Relaxed surfaces of La3In2Ga3O12 (Ia-3d)

Miller indices refer to the conventional cell with roughly a = 12.9 Å. A slab's termination, or an adsorbate's site, needn't be the most stable one. Unless it was free, the lattice is the bulk crystal's, which may come from another functional.

A (110) slab (48 Ga, 32 In, 48 La and 192 O atoms), relaxed in r2SCAN with the first 168 atoms held:
320
Lattice="11.2274 0 0 -3.7425 21.1707 0 0 0 33.9743" pbc="T T F"
O 2.407 2.577 12.404
O 10.692 2.715 12.404
O 6.149 13.163 12.404
O 3.207 13.301 12.404
O 5.104 7.072 12.617
O 0.51 8.806 12.617
O -2.381 17.657 12.617
O 4.253 19.391 12.617
Ga 8.421 0 12.98
La 6.549 2.646 12.98
Ga 4.678 5.293 12.98
La 2.807 7.939 12.98
Ga 0.936 10.585 12.98
La -0.936 13.232 12.98
Ga -2.807 15.878 12.98
La 6.549 18.524 12.98
O 2.859 5.485 13.344
O 2.755 10.393 13.344
O 6.601 16.07 13.344
O 6.497 20.979 13.344
O 7.995 6.529 13.557
O 8.846 9.349 13.557
O 0.51 17.114 13.557
O 1.361 19.934 13.557
O 1.813 0.407 14.142
Ga 2.807 1.985 14.126
Ga 10.292 3.308 14.126
O 0.058 4.886 14.142
La -0.936 7.277 14.126
La 6.549 8.601 14.126
O 5.555 10.992 14.142
Ga 6.549 12.57 14.126
Ga 2.807 13.893 14.126
O 3.801 15.471 14.142
La 2.807 17.863 14.126
La -0.936 19.186 14.126
O 7.427 0.776 14.355
O 5.672 4.517 14.355
O -0.058 11.361 14.355
O -1.813 15.102 14.355
O 4.626 1.766 14.474
O 8.473 3.527 14.474
O 8.369 12.351 14.474
O 0.988 14.112 14.474
O 1.361 7.396 15.059
O 4.253 8.482 15.059
O 5.104 17.981 15.059
O -3.232 19.067 15.059
In 0 0 15.272
In 5.614 0 15.272
In 1.871 5.293 15.272
In 7.485 5.293 15.272
In -1.871 10.585 15.272
In 3.742 10.585 15.272
In 0 15.878 15.272
In 5.614 15.878 15.272
O 10.717 2.103 15.485
O 2.381 3.189 15.485
O 3.232 12.689 15.485
O 6.124 13.775 15.485
O 6.497 7.058 16.07
O -0.884 8.82 16.07
O -0.988 17.644 16.07
O 2.859 19.405 16.07
O 9.298 6.068 16.189
O 7.543 9.81 16.189
O 1.813 16.654 16.189
O 0.058 20.395 16.189
La 8.421 1.985 16.418
La 4.678 3.308 16.418
O 3.684 5.699 16.402
Ga 4.678 7.277 16.418
Ga 0.936 8.601 16.418
O 1.929 10.179 16.402
La 0.936 12.57 16.418
La 8.421 13.893 16.418
O 7.427 16.285 16.402
Ga -2.807 17.863 16.418
Ga 4.678 19.186 16.418
O 5.672 20.764 16.402
O 6.124 1.236 16.987
O 6.975 4.056 16.987
O -1.361 11.822 16.987
O -0.51 14.642 16.987
O 0.988 0.192 17.2
O 0.884 5.101 17.2
O 4.73 10.777 17.2
O 4.626 15.686 17.2
Ga 2.807 0 17.564
La 0.936 2.646 17.564
Ga -0.936 5.293 17.564
La 8.421 7.939 17.564
Ga 6.549 10.585 17.564
La 4.678 13.232 17.564
Ga 2.807 15.878 17.564
La 0.936 18.524 17.564
O 3.232 1.779 17.928
O 9.866 3.513 17.928
O 6.975 12.365 17.928
O 2.381 14.099 17.928
O 4.278 7.87 18.141
O 1.336 8.008 18.141
O -3.207 18.455 18.141
O 5.078 18.593 18.141
Ga 6.549 0.662 18.71
O 8.369 1.073 18.725
O 4.73 4.22 18.725
Ga 6.549 4.631 18.71
La 2.807 5.954 18.71
La 2.807 9.924 18.71
Ga -0.936 11.247 18.71
O 0.884 11.658 18.725
O 8.473 14.805 18.725
Ga -0.936 15.216 18.71
La 6.549 16.54 18.71
La 6.549 20.509 18.71
O 9.892 6.488 18.939
O 6.949 9.39 18.939
O 2.407 17.074 18.939
O -0.536 19.975 18.939
O 6.949 6.419 19.058
O -1.336 9.459 19.058
O -0.536 17.005 19.058
O 2.407 20.044 19.058
O -0.058 1.464 19.643
O 1.929 3.828 19.643
O 3.684 12.05 19.643
O 5.672 14.414 19.643
In 3.742 2.646 19.856
In 9.356 2.646 19.856
In 0 7.939 19.856
In 5.614 7.939 19.856
In 1.871 13.232 19.856
In 7.485 13.232 19.856
In -1.871 18.524 19.856
In 3.742 18.524 19.856
O 5.555 1.464 20.069
O 7.543 3.828 20.069
O -1.929 12.05 20.069
O 0.058 14.414 20.069
O 1.336 6.419 20.654
O 4.278 9.459 20.654
O 5.078 17.005 20.654
O -3.207 20.044 20.654
O 4.278 6.488 20.773
O 1.336 9.39 20.773
O 8.021 17.074 20.773
O 5.078 19.975 20.773
Ga 0.936 0.662 21.002
O 2.755 1.073 20.986
O 10.344 4.22 20.986
Ga 0.936 4.631 21.002
La 8.421 5.954 21.002
La 8.421 9.924 21.002
Ga 4.678 11.247 21.002
O 6.497 11.658 20.986
O 2.859 14.805 20.986
Ga 4.678 15.216 21.002
La 0.936 16.54 21.002
La 0.936 20.509 21.002
O -1.336 7.87 21.571
O 6.949 8.008 21.571
O 2.407 18.455 21.571
O -0.536 18.593 21.571
O 8.846 1.779 21.784
O 4.253 3.513 21.784
O 1.361 12.365 21.784
O 7.995 14.099 21.784
O 3.581 10.512 7.894
O 7.323 21.098 7.894
O 8.452 5.517 8.096
O 8.532 10.348 8.071
O 0.967 16.102 8.096
O 1.047 20.934 8.071
La 0.362 1.938 8.273
La 4.104 12.523 8.273
La 8.504 7.924 8.597
La 1.019 18.51 8.597
O 6.323 8.84 8.849
Ga 6.927 10.518 8.815
O -1.162 19.425 8.849
Ga -0.558 21.104 8.815
Ga 10.034 5.309 8.889
O -0.485 6.949 8.864
Ga 2.549 15.894 8.889
O 3.257 17.535 8.864
O 8.029 2.572 9.095
O 5.225 2.697 9.137
O 0.544 13.158 9.095
O -2.26 13.282 9.137
La 6.626 0.771 9.414
La 6.587 4.489 9.39
O 4.735 6.331 9.423
La -0.859 11.356 9.414
La -0.898 15.075 9.39
O -2.75 16.916 9.423
O 2.296 1.301 9.547
O 1.008 9.577 9.497
Ga 2.784 9.919 9.452
O 6.038 11.887 9.547
O 4.751 20.162 9.497
Ga 6.526 20.504 9.452
O -0.453 3.866 9.612
O 3.29 14.452 9.612
O 2.458 4.205 9.919
Ga 3.126 5.864 9.922
O 6.2 14.79 9.919
Ga 6.869 16.45 9.922
O 10.61 1.121 10.149
O 3.125 11.706 10.149
O 7.453 6.779 10.484
O 9.455 9.081 10.498
O -0.032 17.365 10.484
O 1.97 19.666 10.498
In 3.78 2.671 10.642
In 5.607 7.907 10.619
In 0.117 8.012 10.617
In 7.523 13.256 10.642
In -1.878 18.493 10.619
In 3.859 18.598 10.617
In 9.263 2.632 10.779
O 3.806 9.095 10.809
In 1.778 13.217 10.779
O 7.548 19.681 10.809
O 1.905 6.768 10.928
O 5.648 17.353 10.928
O 5.051 1.093 11.438
O 8.793 11.678 11.438
O 7.997 4.206 11.491
O 0.512 14.791 11.491
O 5.058 4.137 11.611
O -2.427 14.722 11.611
O 7.96 1.183 11.661
O -0.959 6.311 11.744
O 0.475 11.768 11.661
O 2.784 16.897 11.744
La 0.94 4.581 11.823
Ga 8.416 5.973 11.838
O 6.611 9.537 11.774
Ga 8.458 9.912 11.831
La 4.682 15.166 11.823
Ga 0.931 16.559 11.838
O -0.874 20.122 11.774
Ga 0.973 20.497 11.831
La 0.931 0.626 11.872
La 4.674 11.211 11.872
La 6.563 2.64 22.04
La -0.922 13.225 22.04
Ga 8.466 0.019 22.111
Ga 4.66 5.266 22.099
Ga 0.981 10.605 22.111
Ga 8.402 15.851 22.099
La 2.801 7.907 22.155
La 6.543 18.492 22.155
O 6.65 0.194 22.528
O 6.477 5.07 22.502
O -0.835 10.779 22.528
O -1.008 15.656 22.502
O 0.426 1.329 22.623
O 4.169 11.915 22.623
O 1.452 4.123 22.703
O 5.194 14.709 22.703
O 9.227 5.753 23.323
Ga -0.94 7.275 23.289
Ga 6.516 8.598 23.317
O 7.598 10.115 23.339
O 1.742 16.339 23.323
Ga 2.803 17.86 23.289
Ga -0.969 19.183 23.317
O 0.113 20.7 23.339
La 2.702 1.997 23.472
La 10.433 3.452 23.541
O 3.761 6.047 23.535
La 6.444 12.582 23.472
La 2.948 14.037 23.541
O 7.503 16.633 23.535
O 0.887 7.164 23.572
O 1.939 9.829 23.568
O 4.629 17.75 23.572
O 5.681 20.415 23.568
O 4.676 8.762 23.741
O -2.809 19.347 23.741
In 0.074 0.129 24.311
O 5.2 2.032 24.286
O 7.899 3.249 24.289
In 3.817 10.714 24.311
O 8.943 12.617 24.286
O 0.414 13.835 24.289
In 7.468 5.369 24.364
In 9.368 10.491 24.375
In -0.017 15.954 24.364
In 1.883 21.076 24.375
In 1.833 5.358 24.535
In 5.575 15.944 24.535
O 6.871 7.351 24.629
O -0.614 17.936 24.629
O -1.269 8.487 24.656
O 2.474 19.072 24.656
O 1.798 0.793 25.078
O 0.042 4.663 25.131
O 5.54 11.379 25.078
O 3.784 15.249 25.131
O 9.989 1.522 25.232
Ga 8.237 1.722 25.191
Ga 4.876 3.537 25.221
O 3.137 3.802 25.222
O 2.504 12.107 25.232
Ga 0.752 12.307 25.191
Ga 8.619 14.122 25.221
O 6.88 14.387 25.222
La 0.894 8.702 25.424
La 4.637 19.287 25.424
La 4.685 7.007 25.483
La -2.8 17.593 25.483
O 7.207 0.37 25.723
O 5.913 4.891 25.745
O -0.278 10.955 25.723
O -1.572 15.477 25.745
O 2.482 7.158 25.871
O 6.225 17.744 25.871

A (332) slab (48 Ga, 32 In, 48 La and 192 O atoms), relaxed in r2SCAN with the first 144 atoms held:
320
Lattice="18.3343 0 0 0 21.4989 0 0 0 28.4541" pbc="T T F"
In 0 1.954 11.966
In 9.167 1.954 11.966
La 6.875 7.329 11.966
La 16.043 7.329 11.966
In 0 12.704 11.966
In 9.167 12.704 11.966
La 2.292 18.079 11.966
La 11.459 18.079 11.966
O 15.679 4.903 12.342
Ga 1.146 5.375 12.312
La 10.313 5.375 12.312
O 2.655 15.653 12.342
La 8.021 16.124 12.312
Ga 17.188 16.124 12.312
O 12.62 9.688 12.44
O 5.714 20.437 12.44
O 5.501 9.324 12.504
O 12.834 20.074 12.504
O 11.095 1.189 12.619
O 2.869 6.015 12.63
O 7.239 11.939 12.619
O 15.466 16.764 12.63
O 3.786 2.975 12.683
O 14.549 13.725 12.683
La 5.729 1.466 13.003
Ga 14.897 1.466 13.003
O 0.798 3.683 13.017
Ga 3.438 12.215 13.003
La 12.605 12.215 13.003
O 17.537 14.433 13.017
O 8.037 0.577 13.213
O 13.538 2.726 13.212
O 18.121 6.338 13.15
O 8.25 9.014 13.162
O 10.297 11.326 13.213
O 4.797 13.476 13.212
O 0.213 17.088 13.15
O 10.084 19.763 13.162
O 16.619 2.119 13.293
In 4.584 4.886 13.348
In 13.751 4.886 13.348
Ga 6.875 10.261 13.348
Ga 16.043 10.261 13.348
O 1.715 12.869 13.293
In 4.584 15.636 13.348
In 13.751 15.636 13.348
Ga 2.292 21.01 13.348
Ga 11.459 21.01 13.348
O 10.882 7.653 13.403
O 7.452 18.403 13.403
O 0.917 0.758 13.534
O 9.38 3.434 13.546
O 13.964 7.046 13.484
O 1.13 9.196 13.484
O 17.417 11.508 13.534
O 8.954 14.184 13.546
O 4.37 17.796 13.484
O 17.204 19.945 13.484
O 8.369 6.089 13.679
La 3.438 8.306 13.694
Ga 12.605 8.306 13.694
O 9.965 16.838 13.679
Ga 5.729 19.056 13.694
La 14.897 19.056 13.694
O 5.381 6.797 14.013
O 12.953 17.546 14.013
O 6.299 3.758 14.066
O 16.406 8.583 14.077
O 12.036 14.507 14.066
O 1.928 19.332 14.077
O 3.666 0.448 14.192
O 14.668 11.198 14.192
O 14.881 0.085 14.256
O 3.453 10.834 14.256
Ga 8.021 4.398 14.385
La 17.188 4.398 14.385
O 11.823 4.869 14.354
La 1.146 15.147 14.385
Ga 10.313 15.147 14.385
O 6.512 15.618 14.354
La 2.292 2.443 14.73
La 11.459 2.443 14.73
In 0 7.818 14.73
In 9.167 7.818 14.73
La 6.875 13.193 14.73
La 16.043 13.193 14.73
In 0 18.567 14.73
In 9.167 18.567 14.73
O 11.823 0.017 15.106
Ga 8.021 0.489 15.076
La 17.188 0.489 15.076
O 6.512 10.767 15.106
La 1.146 11.238 15.076
Ga 10.313 11.238 15.076
O 14.881 4.801 15.204
O 3.453 15.551 15.204
O 3.666 4.438 15.268
O 14.668 15.187 15.268
O 6.299 1.129 15.394
O 1.928 7.053 15.383
O 12.953 8.839 15.447
O 12.036 11.878 15.394
O 16.406 17.802 15.383
O 5.381 19.588 15.447
Ga 5.729 7.329 15.767
La 14.897 7.329 15.767
O 9.965 9.547 15.781
La 3.438 18.079 15.767
Ga 12.605 18.079 15.767
O 8.369 20.296 15.781
O 9.38 1.452 15.914
O 0.917 4.128 15.926
O 8.954 12.201 15.914
O 17.417 14.877 15.926
O 17.204 6.44 15.977
O 4.37 8.589 15.976
O 1.13 17.189 15.977
O 13.964 19.339 15.976
In 4.584 0 16.112
In 13.751 0 16.112
Ga 2.292 5.375 16.112
Ga 11.459 5.375 16.112
O 7.452 7.982 16.057
In 4.584 10.749 16.112
In 13.751 10.749 16.112
Ga 6.875 16.124 16.112
Ga 16.043 16.124 16.112
O 10.882 18.732 16.057
O 13.538 2.16 16.248
O 16.619 2.767 16.167
O 8.037 4.31 16.248
O 4.797 12.91 16.248
O 1.715 13.517 16.167
O 10.297 15.059 16.248
O 10.084 6.622 16.298
O 0.213 9.297 16.31
O 8.25 17.371 16.298
O 18.121 20.047 16.31
O 0.798 1.203 16.443
O 17.537 11.952 16.443
La 5.729 3.42 16.458
Ga 14.897 3.42 16.458
Ga 3.438 14.17 16.458
La 12.605 14.17 16.458
O 0.783 10.118 8.411
O 16.607 17.95 8.38
O 17.748 20.755 8.434
O 1.998 7.212 8.463
O 3.604 10.134 8.69
O 14.836 20.825 8.703
Ga 2.211 8.972 8.812
Ga 16.266 19.719 8.826
O 6.548 3.7 8.911
In 9.073 6.815 8.969
La 1.072 3.747 9.116
La 17.209 14.357 9.106
La 6.9 1.548 9.213
In 18.272 6.867 9.174
La 15.884 1.296 9.457
La 2.466 12.014 9.451
In 18.299 17.617 9.477
O 3.2 3.863 9.638
La 17.253 10.285 9.604
O 15.067 14.538 9.616
O 12.188 0.428 9.739
O 3.552 14.027 9.743
O 6.484 20.843 9.726
La 1.244 21.138 9.686
O 14.732 3.25 9.785
O 6.234 11.079 9.763
O 1.72 16.682 9.803
O 16.491 5.98 9.928
Ga 7.825 10.351 9.968
Ga 10.565 21.253 9.993
O 9.045 0.712 10.166
La 3.653 6.236 10.194
O 5.233 7.768 10.213
La 14.702 16.952 10.224
O 13.2 18.507 10.229
O 17.454 3.098 10.269
O 14.043 7.905 10.254
O 8.242 8.62 10.265
O 0.827 13.862 10.267
O 4.15 18.508 10.345
O 9.323 11.184 10.438
O 16.663 12.55 10.425
O 10.226 19.58 10.397
O 4.618 1.22 10.478
O 1.651 1.853 10.454
O 1.06 5.486 10.464
O 10.983 7.327 10.482
In 4.726 9.747 10.512
O 17.19 16.148 10.467
In 13.606 20.505 10.495
Ga 15.976 4.343 10.583
Ga 6.94 4.363 10.551
Ga 12.671 6.793 10.615
O 13.724 11.847 10.582
Ga 2.329 15.078 10.584
Ga 5.566 17.445 10.65
O 7.252 17.924 10.634
O 18.022 8.378 10.708
In 4.693 20.555 10.667
O 8.275 5.649 10.762
O 2.578 8.714 10.826
In 13.857 9.86 10.831
O 0.407 19.169 10.778
O 15.9 19.342 10.771
Ga 3.431 2.54 10.909
La 12.553 2.583 10.913
Ga 14.894 13.217 10.92
La 5.804 13.304 10.906
O 10.102 16.321 10.945
O 17.655 0.237 10.957
O 10.515 3.386 11.022
O 0.693 10.984 10.969
O 7.837 14.095 11.016
Ga 11.278 15.039 11.107
O 14.617 0.782 11.281
O 7.215 2.633 11.332
O 3.763 11.574 11.275
O 5.507 5.224 11.42
O 12.781 5.182 11.39
O 11.166 13.314 11.36
O 5.495 15.807 11.403
O 12.887 15.896 11.384
O 15.814 9.812 11.534
La 8.062 19.971 11.491
O 2.661 20.594 11.528
Ga 1.048 9.277 11.682
Ga 17.323 20.061 11.69
La 10.163 9.337 11.755
O 14.556 12.691 16.579
O 3.791 1.914 16.658
O 15.432 9.504 16.715
O 5.481 17.056 16.84
O 2.907 20.366 16.831
O 11.136 3.723 16.854
O 12.849 6.299 16.851
O 2.612 10.549 16.854
O 7.23 14.506 16.896
O 12.671 16.652 16.909
O 15.72 21.259 16.851
O 5.697 5.972 17.07
Ga 1.171 20.974 17.094
La 10.323 21.056 17.19
Ga 17.056 10.316 17.252
La 8.138 10.249 17.419
In 9.173 13.62 17.504
In 9.173 2.926 17.553
In 0.028 3.163 17.59
La 2.057 8.477 17.576
In 0.017 13.924 17.575
La 6.858 18.975 17.559
La 16.17 19.181 17.598
La 11.463 8.354 17.671
O 2.388 6.026 17.797
La 8.142 6.36 17.839
O 15.693 16.767 17.782
Ga 17.198 6.372 17.887
La 10.419 17.012 17.894
Ga 1.161 17.17 17.901
O 5.615 21.027 17.954
O 7.223 2.203 18.093
O 14.39 3.924 18.145
O 12.949 10.355 18.055
O 5.508 10.579 18.115
O 11.157 13.051 18.125
O 3.964 14.698 18.144
O 12.76 21.323 18.069
O 15.467 6.968 18.187
O 2.901 17.744 18.157
Ga 15.251 12.973 18.344
O 10.502 1.527 18.431
Ga 7.038 0.512 18.452
Ga 3.259 2.3 18.506
La 12.537 2.455 18.534
O 17.465 4.739 18.514
O 10.164 10.184 18.54
O 7.824 12.336 18.487
La 5.779 13.16 18.531
O 0.866 15.541 18.508
O 4.486 3.765 18.609
In 4.223 5.779 18.604
O 18.182 7.864 18.616
O 0.187 18.712 18.611
In 13.741 5.815 18.735
Ga 5.523 8.87 18.738
O 15.835 11.242 18.726
In 13.901 16.481 18.703
In 4.602 16.581 18.747
O 1.566 2.809 18.833
O 7.202 8.331 18.828
O 17.407 9.1 18.807
O 16.741 13.869 18.784
O 13.822 14.224 18.784
O 0.965 19.964 18.783
O 8.3 20.745 18.774
Ga 11.547 11.308 18.883
Ga 12.736 19.687 18.851
O 9.098 4.42 19.046
O 10.971 19.281 18.972
O 10.125 6.984 19.103
O 4.142 7.814 19.146
O 14.141 18.669 19.109
La 14.863 9.2 19.191
O 9.344 15.067 19.189
La 3.526 20.058 19.244
O 13.128 7.72 19.315
O 8.376 17.735 19.255
O 5.276 18.485 19.292
O 3.5 0.725 19.379
Ga 10.592 5.32 19.484
Ga 7.844 16.018 19.519
O 12.03 16.284 19.544
O 12.196 4.599 19.718
O 6.206 15.395 19.7
La 11.749 14.08 20.203
In 9.217 19.501 20.407
O 12.085 11.959 20.483

A (111) slab (36 Ga, 24 In, 36 La and 144 O atoms), relaxed in r2SCAN with the first 98 atoms held:
240
Lattice="18.3343 0 0 9.1672 15.878 0 0 0 26.9714" pbc="T T F"
Ga 3.438 0.662 11.614
La 12.605 0.662 11.614
O 10.297 1.574 11.562
Ga 6.875 2.646 11.614
Ga 16.043 2.646 11.614
La 3.438 4.631 11.614
Ga 12.605 4.631 11.614
O 5.381 6.173 11.562
O 11.823 8.131 11.562
Ga 8.021 8.601 11.614
La 17.188 8.601 11.614
La 11.459 10.585 11.614
La 20.626 10.585 11.614
Ga 8.021 12.57 11.614
La 17.188 12.57 11.614
O 19.465 3.719 11.666
O 11.823 13.04 11.666
O 23.716 14.997 11.666
O 7.239 0.867 12.04
O 8.25 3.842 12.014
O 10.882 5.224 12.014
O 13.964 5.836 12.04
O 8.369 6.812 12.014
O 6.299 9.175 12.04
O 18.121 6.475 12.492
O 22.001 12.456 12.492
O 14.881 12.825 12.492
In 0 0 12.55
In 9.167 0 12.55
O 12.62 3.053 12.608
O 5.501 3.422 12.608
In 4.584 7.939 12.55
In 13.751 7.939 12.55
O 9.38 9.403 12.608
O 21.203 6.703 13.06
O 19.132 9.066 13.086
O 13.538 10.042 13.06
O 16.619 10.654 13.086
O 19.252 12.036 13.086
O 20.262 15.011 13.06
O 3.786 0.881 13.434
O 15.679 2.838 13.434
O 8.037 12.159 13.434
La 10.313 3.308 13.486
Ga 19.48 3.308 13.486
La 6.875 5.293 13.486
La 16.043 5.293 13.486
La 10.313 7.277 13.486
Ga 19.48 7.277 13.486
O 15.679 7.747 13.538
O 22.12 9.705 13.538
Ga 14.897 11.247 13.486
La 24.064 11.247 13.486
Ga 11.459 13.232 13.486
Ga 20.626 13.232 13.486
O 17.204 14.304 13.538
La 14.897 15.216 13.486
Ga 24.064 15.216 13.486
O 13.538 0.543 13.911
O 19.132 1.52 13.886
O 2.869 3.883 13.911
O 11.095 11.452 13.911
O 10.084 14.427 13.886
O 25.786 15.809 13.886
O 9.38 1.182 14.363
In 4.584 2.646 14.421
In 13.751 2.646 14.421
O 5.501 7.163 14.363
O 12.62 7.532 14.363
In 9.167 10.585 14.421
In 18.334 10.585 14.421
O 18.121 4.111 14.48
O 24.048 13.638 14.48
O 12.834 14.007 14.48
O 6.299 1.41 14.932
O 13.964 4.75 14.932
O 7.239 9.718 14.932
O 8.369 3.773 14.957
O 10.882 5.362 14.957
O 8.25 6.743 14.957
O 19.465 6.866 15.305
O 14.549 11.466 15.305
O 20.99 13.424 15.305
La 2.292 0 15.357
La 11.459 0 15.357
Ga 8.021 1.985 15.357
La 17.188 1.985 15.357
O 11.823 2.454 15.409
O 5.381 4.412 15.409
La 3.438 5.954 15.357
Ga 12.605 5.954 15.357
Ga 6.875 7.939 15.357
Ga 16.043 7.939 15.357
O 10.297 9.012 15.409
La 12.605 9.924 15.357
Ga 21.772 9.924 15.357
La 8.021 13.893 15.357
Ga 17.188 13.893 15.357
La 20.511 5.34 7.893
O 20.968 7.487 7.93
O 14.378 9.844 7.931
La 12.722 11.309 7.88
O 10.572 12.061 8.045
O 2.609 3.094 8.067
O 15.079 4.033 8.081
O 7.29 11.137 8.127
O 5.2 0.745 8.152
La 7.787 3.248 8.245
La 11.594 5.197 8.188
La 8.06 7.551 8.237
Ga 25.368 12.907 8.395
O 8.345 14.118 8.453
O 2.185 0.091 8.589
O 17.025 1.744 8.59
O 8.872 1.402 8.744
Ga 16.751 3.514 8.748
O 18.39 4.342 8.736
O 12.701 6.979 8.674
In 18.327 10.526 8.675
O 12.974 13.606 8.717
Ga 13.066 15.445 8.73
O 5.986 7.592 8.783
In 4.402 2.593 8.901
In 9.247 10.778 8.919
O 23.931 13.858 8.857
O 4.579 4.777 9.035
O 12.028 1.758 9.12
In 13.827 2.726 9.058
O 11.046 9.558 9.058
O 9.889 3.843 9.218
O 7.525 5.424 9.211
O 10.091 6.682 9.225
La 19.417 1.958 9.623
La 10.414 13.955 9.625
Ga 10.315 2.005 9.747
Ga 5.714 6.03 9.743
La 14.926 6.259 9.683
Ga 11.52 7.937 9.743
Ga 20.631 7.915 9.659
Ga 14.893 9.973 9.661
La 23.861 9.955 9.745
La 16.211 15.758 9.721
O 6.452 2.565 9.801
O 12.889 4.463 9.802
O 8.192 9.052 9.799
La 25.317 15.707 9.809
O 22.197 11.35 9.938
O 17.006 6.811 9.98
O 15.765 13.65 10.008
O 19.262 9.106 10.085
O 16.611 10.53 10.099
O 19.17 12.129 10.093
O 21.295 14.586 10.145
O 20.313 6.08 10.157
O 13.455 11.126 10.16
Ga 19.726 13.826 10.161
O 14.652 1.774 10.637
O 16.351 4.178 10.643
In 22.905 13.218 10.64
O 3.448 2.286 10.706
In 18.372 5.359 10.713
O 14.77 8.403 10.685
O 22.026 8.618 10.689
O 9.432 11.778 10.705
In 13.804 13.162 10.717
O 18.272 14.779 10.674
O 13.762 15.44 10.68
In 9.165 5.303 10.753
O 24.724 11.981 11.013
O 1.684 0.146 11.232
O 8.423 14.351 11.203
O 17.382 1.42 11.265
O 16.412 6.175 15.695
O 17.409 9.154 15.696
O 20.031 10.472 15.685
O 17.56 12.103 15.73
O 15.467 14.456 15.699
O 23.098 11.082 15.831
O 3.544 1.807 15.967
O 8.966 11.886 15.996
O 14.92 2.019 16.121
In 22.965 13.206 16.307
O 18.564 14.693 16.257
In 18.344 5.184 16.395
O 21.753 8.373 16.407
O 14.714 8.723 16.403
In 13.633 13.258 16.388
In 9.078 5.371 16.574
O 20.327 4.407 16.731
O 12.01 11.901 16.702
O 22.674 15.297 16.775
O 16.802 0.077 16.95
O 17.002 3.669 16.982
O 24.925 12.849 16.99
O 13.046 15.178 16.994
O 7.932 1.446 17.098
O 12.993 5.962 17.116
O 6.707 8.305 17.125
La 19.325 8.618 17.19
La 16.071 10.751 17.2
Ga 14.931 0.581 17.288
La 5.594 0.767 17.299
Ga 11.506 2.782 17.266
Ga 2.788 2.885 17.258
Ga 5.571 4.521 17.336
Ga 10.282 8.771 17.332
La 7.151 10.691 17.316
Ga 10.311 12.006 17.267
O 1.335 1.439 17.403
La 14.806 4.353 17.386
La 19.482 12.586 17.42
O 9.869 13.929 17.431
O 10.147 3.905 17.586
O 7.302 4.87 17.639
O 4.487 6.029 17.623
O 9.651 7.121 17.639
O 12.117 8.993 17.628
O 11.082 0.974 17.692
In 13.619 7.693 17.913
In 4.873 7.99 17.899
In 9.137 0.038 18.005
O 4.541 3.07 17.997
O 18.303 6.542 18.044
O 9.578 10.406 18.02
O 13.086 3.088 18.098
O 14.733 12.603 18.081
In 9.376 15.775 18.058
O 21.975 12.779 18.236
O 17.145 9.079 18.498
O 20.327 10.4 18.474
Ga 21.999 10.983 18.541
O 17.449 12.303 18.539
Ga 16.784 7.342 18.554
Ga 16.164 13.533 18.635
O 15.17 6.639 18.819
O 23.387 9.888 18.788
O 16.351 15.283 18.768
O 19.617 14.503 18.851
O 14.583 0.536 19.045
La 21.731 15.384 19.003
